Relaxed surfaces of Cu8O11 (Fdd2)

Miller indices refer to the conventional cell with roughly a = 45.6 Å, b = 9.8 Å, c = 3.4 Å. A slab's termination, or an adsorbate's site, needn't be the most stable one. Unless it was free, the lattice is the bulk crystal's, which may come from another functional.

A (100) slab (32 Cu and 44 O atoms, net moment 2.5 μB), relaxed in r2SCAN:
76
Lattice="3.3703 0 0 0 9.8142 0 0 0 36.9812" pbc="T T F"
O 1.315 8.503 7.452
O 3.183 6.455 7.723
Cu 2.996 8.239 7.863
O 1.993 2.224 8.037
Cu 0.284 2.992 8.137
O 1.007 4.531 9.064
O 3.048 9.692 9.11
Cu 3.131 5.863 9.396
Cu 1.69 1.073 9.487
O 2.231 7.333 10.196
O 0.526 2.354 10.293
Cu 1.626 3.768 10.698
Cu 0.08 8.688 10.657
O 1.263 0.211 11.116
O 2.821 5.129 11.066
Cu 1.769 6.469 11.826
Cu 0.109 1.514 11.894
O 0.532 7.798 12.24
O 2.216 2.879 12.251
O 3.066 0.43 13.338
O 1.383 5.367 13.29
Cu 2.626 3.998 13.682
Cu 0.953 8.894 13.695
O 0.337 2.676 14.499
O 2.051 7.58 14.5
Cu 2.558 1.305 14.907
Cu 0.882 6.219 14.884
O 3.085 4.862 15.287
O 1.403 9.752 15.312
Cu 0.774 3.548 16.096
Cu 2.473 8.447 16.105
O 2.046 2.193 16.46
O 0.38 7.096 16.456
O 1.228 4.705 17.494
O 2.914 9.613 17.503
Cu 1.656 1.134 17.94
Cu 3.349 6.041 17.934
O 0.559 2.454 18.491
O 2.255 7.361 18.491
Cu 1.656 3.773 19.041
Cu 3.349 8.681 19.047
O 1.228 0.202 19.487
O 2.914 5.108 19.478
O 2.046 2.715 20.521
O 0.38 7.625 20.525
Cu 0.774 1.359 20.885
Cu 2.473 6.274 20.876
O 3.085 0.045 21.694
O 1.403 4.969 21.669
Cu 2.558 3.602 22.074
Cu 0.882 8.503 22.097
O 0.337 2.231 22.482
O 2.051 7.141 22.481
Cu 2.626 0.91 23.299
Cu 0.953 5.828 23.286
O 3.066 4.477 23.644
O 1.383 9.355 23.691
O 2.216 2.028 24.73
O 0.532 6.924 24.741
Cu 0.109 3.393 25.087
Cu 1.769 8.252 25.155
O 1.263 4.696 25.865
O 2.821 9.592 25.915
Cu 1.626 1.139 26.283
Cu 0.08 6.033 26.324
O 0.526 2.553 26.688
O 2.231 7.388 26.785
Cu 1.69 3.834 27.494
Cu 3.131 8.858 27.585
O 1.007 0.376 27.917
O 3.048 5.029 27.871
Cu 0.284 1.915 28.844
O 1.993 2.683 28.944
Cu 2.996 6.482 29.118
O 3.183 8.267 29.258
O 1.315 6.218 29.529

A (100) slab (16 Cu and 22 O atoms, net moment 3.4 μB), relaxed in r2SCAN with the first 23 atoms held:
38
Lattice="3.3703 0 0 -1.6851 4.9071 0 0 0 36.1801" pbc="T T F"
Cu 1.691 1.148 11.706
O 0.529 2.509 12.112
Cu 1.595 3.819 12.913
O 1.186 0.264 13.269
O 2.043 2.655 14.31
Cu 0.79 1.32 14.748
O 3.065 0 15.302
Cu -0.895 3.587 15.855
O 0.358 2.252 16.293
O -0.499 4.643 17.334
Cu -0.09 1.088 17.69
O 2.214 2.398 18.491
Cu 0.006 3.759 18.897
O 2.849 0.221 19.293
Cu 1.758 1.54 20.1
O 0.51 2.893 20.477
O 1.352 0.44 21.546
Cu 0.916 3.994 21.924
O 2.006 2.674 22.731
Cu 0.848 1.306 23.127
O 1.371 4.852 23.533
Cu -0.933 3.541 24.334
O 0.344 2.189 24.689
O 1.189 4.774 7.197
Cu -0.943 3.602 7.67
O 0.15 2.227 7.812
Cu 2.509 0.933 8.604
O -0.39 4.546 9.195
O 2.195 2.043 10.112
Cu 0.075 3.381 10.538
O 1.155 4.684 11.319
O -0.5 4.715 25.753
Cu -0.077 1.114 26.159
O 2.205 2.488 26.736
Cu -0.032 3.81 27.313
O 2.821 0.256 27.783
Cu 1.82 1.766 28.49
O 0.327 2.771 28.811

A (110) slab (48 Cu and 66 O atoms, net moment 7.5 μB), relaxed in r2SCAN:
114
Lattice="3.3703 0 0 0 23.3623 0 0 0 28.5098" pbc="T T F"
O 2.008 21.164 7.332
O 1.755 5.001 7.535
O 0.893 5.997 7.475
O 0.655 9.4 7.482
Cu 0.269 17.082 7.784
O 0.442 18.937 7.832
Cu 0.048 10.99 7.871
O 0.1 15.226 8.041
Cu 0.294 21.1 8.023
Cu 1.552 13.992 8.085
O 3.051 12.8 8.317
O 3.129 2.815 8.442
O 1.958 17.102 8.493
Cu 3.251 1.013 8.614
Cu 3.077 5.503 8.83
Cu 0.833 8.365 8.901
O 3.339 22.635 9.134
O 1.565 1.102 9.237
Cu 1.668 18.806 9.164
O 0.707 10.967 9.629
Cu 1.868 2.885 9.734
Cu 2.584 15.725 9.776
O 1.164 20.426 9.792
O 0.484 6.815 9.91
O 2.237 8.785 10.121
Cu 0.334 12.677 10.117
O 2.351 4.573 10.286
O 2.855 18.494 10.542
Cu 1.092 23.066 10.593
O 3.243 14.305 10.814
Cu 1.829 10.379 10.993
O 0.695 2.66 11.148
Cu 3.328 20.189 11.146
Cu 2.685 7.363 11.234
O 1.427 16.329 11.168
O 1.286 12.124 11.594
Cu 0.226 4.381 11.686
O 2.245 0.482 11.872
O 0.418 21.805 11.86
Cu 1.808 17.936 12.012
Cu 0.889 14.933 12.24
O 3.203 6.012 12.43
O 3.082 10.188 12.388
O 1.55 8.021 12.541
Cu 1.737 2.108 12.634
O 2.259 19.677 12.571
Cu 0.016 11.924 12.927
O 1.272 3.865 13.139
Cu 2.61 22.533 13.107
O 0.553 17.844 13.43
O 0.302 13.651 13.463
O 1.968 15.623 13.589
Cu 1.01 6.682 13.721
Cu 2.517 9.068 13.745
Cu 0.089 19.581 13.958
O 2.982 2.058 14.05
O 1.504 0 14.255
O 2.203 11.681 14.255
O 2.982 21.304 14.459
Cu 0.089 3.781 14.552
Cu 2.517 14.294 14.764
Cu 1.01 16.68 14.789
O 1.968 7.739 14.921
O 0.302 9.712 15.046
O 0.553 5.519 15.08
Cu 2.61 0.829 15.403
O 1.272 19.497 15.371
Cu 0.016 11.438 15.583
O 2.259 3.685 15.938
Cu 1.737 21.254 15.876
O 1.55 15.342 15.969
O 3.082 13.174 16.122
O 3.203 17.351 16.08
Cu 0.889 8.429 16.27
Cu 1.808 5.426 16.497
O 0.418 1.558 16.65
O 2.245 22.88 16.638
Cu 0.226 18.981 16.824
O 1.286 11.239 16.916
O 1.427 7.034 17.342
Cu 2.685 15.999 17.276
Cu 3.328 3.173 17.364
O 0.695 20.702 17.362
Cu 1.829 12.983 17.517
O 3.243 9.057 17.696
Cu 1.092 0.296 17.917
O 2.855 4.868 17.968
O 2.351 18.789 18.224
Cu 0.334 10.685 18.393
O 2.237 14.577 18.389
O 0.484 16.547 18.6
O 1.164 2.936 18.718
Cu 2.584 7.637 18.734
Cu 1.868 20.478 18.776
O 0.707 12.396 18.881
Cu 1.668 4.556 19.346
O 1.565 22.261 19.273
O 3.339 0.728 19.376
Cu 0.833 14.997 19.609
Cu 3.077 17.86 19.68
Cu 3.251 22.35 19.896
O 1.958 6.26 20.016
O 3.129 20.547 20.068
O 3.051 10.563 20.193
Cu 1.552 9.37 20.425
Cu 0.294 2.262 20.486
O 0.1 8.136 20.469
Cu 0.048 12.372 20.639
O 0.442 4.425 20.678
Cu 0.269 6.28 20.726
O 0.655 13.962 21.028
O 0.893 17.365 21.035
O 1.755 18.362 20.975
O 2.008 2.198 21.178

A (010) slab (48 Cu and 66 O atoms, net moment 9.1 μB), relaxed in r2SCAN:
114
Lattice="3.3703 0 0 -1.6851 22.8412 0 0 0 28.7035" pbc="T T F"
O -0.892 13.746 7.29
Cu 0.783 14.434 7.258
Cu 1.816 17.818 7.844
Cu 2.117 1.121 7.923
O 1.601 15.996 7.863
O 2.243 7.682 8.032
Cu 2.359 9.509 7.967
O 0.283 22.151 8.066
O 0.424 5.118 8.154
O -1.361 19.588 8.158
O 2.275 2.931 8.306
O -0.824 11.335 8.405
O 0.44 1.088 8.503
O 0.677 9.441 8.594
O 0.137 17.728 8.568
Cu 2.084 4.955 8.821
Cu 2.368 13.174 9.084
Cu 1.031 7.747 9.366
Cu -0.096 19.373 9.427
Cu -0.968 22.311 9.383
Cu 0.763 16.142 9.508
Cu 0.056 2.534 9.663
Cu 0.273 10.853 9.769
O 1.596 6.225 10.201
O 1.599 14.599 10.169
O -0.543 20.86 10.386
O 2.911 4.017 10.524
O 3.003 0.067 10.695
O -0.351 12.346 10.659
O -0.11 8.147 10.761
O 1.109 18.88 10.758
O 1.237 2.078 11
O -0.273 16.514 10.994
O 1.468 10.311 11.054
Cu 2.739 6.592 11.617
Cu 1.554 20.44 11.695
Cu -0.847 14.952 11.769
Cu 1.726 3.637 11.856
Cu 1.759 11.886 11.938
Cu 0.77 0.579 12.001
Cu 0.878 8.934 12.14
Cu 0.082 17.982 12.085
O 2.233 5.2 12.731
O 1.95 13.48 12.773
O -1.344 21.831 12.864
O 0.347 7.373 13.01
O 0.508 19.594 12.976
O 0.549 3.232 13.221
O 0.549 11.386 13.175
O 0.22 15.365 13.237
O 2.03 1.005 13.339
O -1.196 17.607 13.445
O 2.057 9.334 13.52
Cu 0.053 4.778 14.131
Cu 0.71 13.804 14.156
Cu 0.77 22.257 14.186
Cu 1.701 19.189 14.319
Cu 2.543 7.768 14.384
Cu 1.553 2.383 14.548
Cu 1.612 10.836 14.518
Cu -0.79 16.198 14.572
O 1.215 20.755 15.183
O -0.353 6.187 15.258
O 1.187 12.425 15.364
O 1.063 3.945 15.467
O -0.294 14.653 15.483
O -0.294 22.807 15.528
O 1.35 8.174 15.728
O -0.495 18.794 15.694
O -0.501 10.41 15.839
O 2.792 2.059 15.93
O 1.391 16.621 15.972
Cu 0.924 6.562 16.619
Cu 0.036 20.355 16.564
Cu -0.072 11.999 16.702
Cu 2.602 0.465 16.766
Cu 0.883 15.058 16.847
Cu -0.004 3.531 16.935
Cu 2.396 9.019 17.008
Cu 1.896 18.013 17.086
O 0.625 21.732 17.65
O 0.57 5.094 17.709
O 0.394 13.499 17.704
O 1.951 7.459 17.945
O -0.953 19.567 17.943
O 0.491 0.926 18.045
O 2.16 11.487 18.009
O 2.068 15.438 18.179
O 0.299 9.439 18.317
O 2.442 3.178 18.535
O 0.754 17.646 18.502
Cu -0.57 22.274 18.934
Cu -0.787 13.954 19.041
Cu 1.606 4.721 19.195
Cu 0.746 7.953 19.276
Cu -0.125 10.89 19.32
Cu 0.188 19.167 19.337
Cu 3.211 1.753 19.619
Cu 1.241 16.376 19.883
O 0.979 6.308 20.136
O -0.166 20.861 20.109
O -0.403 12.509 20.2
O -1.667 22.756 20.299
O 1.432 14.352 20.397
O -0.518 8.168 20.545
O -0.419 16.538 20.549
O 1.126 10.73 20.638
O 1.4 19.102 20.672
Cu 1.516 20.93 20.736
O 2.443 4.575 20.841
Cu 1.275 12.541 20.78
Cu 2.659 6.397 20.859
O -0.049 2.326 21.414
Cu 1.626 3.013 21.445

A (310) slab (48 Cu and 66 O atoms, net moment 4.7 μB), relaxed in r2SCAN:
114
Lattice="3.3703 0 0 0 27.1742 0 0 0 28.2143" pbc="T T F"
O 0.873 14.586 6.803
Cu 2.552 15.19 7.027
O 1.463 3.171 7.775
O 1.685 26.823 7.873
Cu 1.632 1.427 8.062
Cu 0.902 13.237 8.066
O 2.893 16.581 8.205
O 1.05 11.591 8.565
Cu 2.075 18.122 8.853
Cu 0.245 3.638 8.992
O 0.704 5.418 9.041
O 3.176 1.776 9.074
Cu 2.15 25.98 9.313
O 2.964 9.704 9.617
O 0.703 14.19 9.641
O 1.182 19.535 9.633
O 2.211 23.003 9.686
Cu 0.248 15.983 9.831
Cu 1.721 21.297 9.971
Cu 2.097 5.794 10.168
Cu 0.833 10.912 10.194
O 1.435 0.126 10.291
O 1.672 7.545 10.304
O 2.455 3.949 10.379
O 2.945 17.581 10.421
O 2.88 25.258 10.83
Cu 2.824 1.13 10.88
Cu 3.344 23.484 11.002
Cu 2.85 8.662 11.088
O 2.046 12.074 11.098
Cu 1.601 13.883 11.301
Cu 0.717 18.697 11.26
O 0.337 21.692 11.269
O 1.09 15.69 11.425
O 0.708 2.25 11.724
O 3.173 5.848 11.714
O 0.443 10.094 11.796
Cu 0.213 4.044 11.863
O 1.866 19.77 12.222
Cu 1.76 25.716 12.282
O 1.164 23.925 12.374
O 2.367 0.33 12.529
Cu 2.556 11.155 12.682
O 2.825 14.197 12.733
O 2.465 8.059 12.82
Cu 3.213 16.019 12.758
O 0.225 17.854 12.859
Cu 1.957 6.285 13.012
Cu 0.846 21.151 12.964
O 1.485 4.491 13.169
Cu 1.111 1.466 13.35
O 1.379 12.19 13.667
Cu 2.353 18.895 13.802
O 3.053 22.232 13.924
O 0.775 25.766 13.861
Cu 0.229 23.996 13.992
O 3.364 2.658 14.107
O 2.056 16.245 14.107
Cu 0.229 8.495 14.222
O 3.053 10.259 14.29
O 0.775 6.724 14.354
Cu 2.353 13.595 14.412
O 1.379 20.301 14.547
Cu 1.111 3.85 14.864
O 1.485 0.826 15.045
Cu 1.957 26.206 15.203
Cu 0.846 11.34 15.251
O 0.225 14.637 15.355
O 2.465 24.432 15.394
Cu 3.213 16.472 15.456
O 2.825 18.294 15.482
Cu 2.556 21.336 15.532
O 2.367 4.986 15.686
O 1.164 8.566 15.841
Cu 1.76 6.774 15.932
O 1.866 12.721 15.993
Cu 0.213 1.272 16.352
O 0.443 22.397 16.419
O 0.708 3.066 16.49
O 3.173 26.643 16.501
O 1.09 16.801 16.79
O 0.337 10.799 16.946
Cu 1.601 18.608 16.913
Cu 0.717 13.794 16.954
O 2.046 20.417 17.116
Cu 2.85 23.829 17.126
Cu 3.344 9.007 17.212
Cu 2.824 4.187 17.334
O 2.88 7.233 17.384
O 2.455 1.367 17.835
O 2.945 14.91 17.793
O 1.435 5.191 17.923
O 1.672 24.946 17.91
Cu 0.833 21.578 18.02
Cu 2.097 26.696 18.046
Cu 1.721 11.193 18.244
Cu 0.248 16.508 18.383
O 2.211 9.487 18.528
O 1.182 12.956 18.582
O 0.703 18.301 18.574
O 2.964 22.787 18.597
Cu 2.15 6.511 18.902
O 3.176 3.541 19.14
Cu 0.245 1.679 19.223
O 0.704 27.073 19.174
Cu 2.075 14.369 19.361
O 1.05 20.899 19.65
O 2.893 15.91 20.009
Cu 0.902 19.254 20.149
Cu 1.632 3.89 20.152
O 1.685 5.668 20.342
O 1.463 2.146 20.439
Cu 2.552 17.301 21.188
O 0.873 17.905 21.411
